Relaxed structures: Fd-3m TiW(100) [bcc (100)] on I41/amd YSi2(001)

4 cells of TiW(100) on 5 of YSi2(001), with [01-1] along [2-10]; the film is strained by −1.4% and −1.4% in the plane and +2.0% along its normal. The learned potential PET-MAD placed the film on the substrate, for up to three pairs of terminations. DFT then relaxed up to 6 Å on each side of the interface, with the rest of the substrate held and the rest of the film rigid, and the same atoms of each slab alone.

The strained slab of Fd-3m TiW(100) [bcc (100)] alone (32 Ti and 32 W atoms), relaxed in r2SCAN+rVV10:
64
Lattice="3.9527 7.9054 0 -7.9054 3.9527 0 0 0 25.6" pbc="T T F"
Ti -3.283 2.106 7.217
Ti -7.235 4.082 7.217
Ti -1.306 6.059 7.217
Ti -5.259 8.035 7.217
W -0.317 3.095 7.46
W -4.27 5.071 7.46
W 1.659 7.047 7.46
W -2.294 9.024 7.46
W -1.306 1.118 8.814
W -5.259 3.095 8.814
Ti -2.294 4.083 8.768
W 0.671 5.071 8.814
Ti -6.247 6.059 8.768
W -3.282 7.047 8.814
Ti -0.318 8.035 8.768
Ti -4.271 10.012 8.768
W -3.282 2.107 10.39
Ti -0.318 3.095 10.377
W -7.235 4.083 10.39
Ti -4.271 5.071 10.377
W -1.306 6.059 10.39
Ti 1.659 7.047 10.377
W -5.259 8.036 10.39
Ti -2.294 9.024 10.377
Ti -1.306 1.119 12.027
Ti -5.259 3.095 12.027
W -2.294 4.083 12.041
Ti 0.67 5.071 12.027
W -6.247 6.059 12.041
Ti -3.282 7.048 12.027
W -0.318 8.036 12.041
W -4.271 10.012 12.041
Ti -3.283 2.107 13.601
W -0.318 3.095 13.601
Ti -7.235 4.083 13.601
W -4.271 5.072 13.601
Ti -1.306 6.06 13.601
W 1.658 7.048 13.601
Ti -5.259 8.036 13.601
W -2.295 9.024 13.601
W -1.306 1.118 15.196
W -5.259 3.094 15.196
Ti -2.296 4.084 15.234
W 0.671 5.071 15.196
Ti -6.249 6.061 15.234
W -3.282 7.047 15.196
Ti -0.32 8.037 15.234
Ti -4.272 10.013 15.234
W -3.281 2.106 16.824
Ti -0.318 3.093 16.839
W -7.234 4.083 16.824
Ti -4.271 5.069 16.839
W -1.305 6.059 16.824
Ti 1.659 7.046 16.839
W -5.257 8.035 16.824
Ti -2.294 9.022 16.839
W -2.291 4.085 18.208
W -6.244 6.062 18.208
W -0.315 8.038 18.208
W -4.267 10.014 18.208
Ti -1.305 1.116 18.467
Ti -5.258 3.093 18.467
Ti 0.671 5.069 18.467
Ti -3.281 7.045 18.467
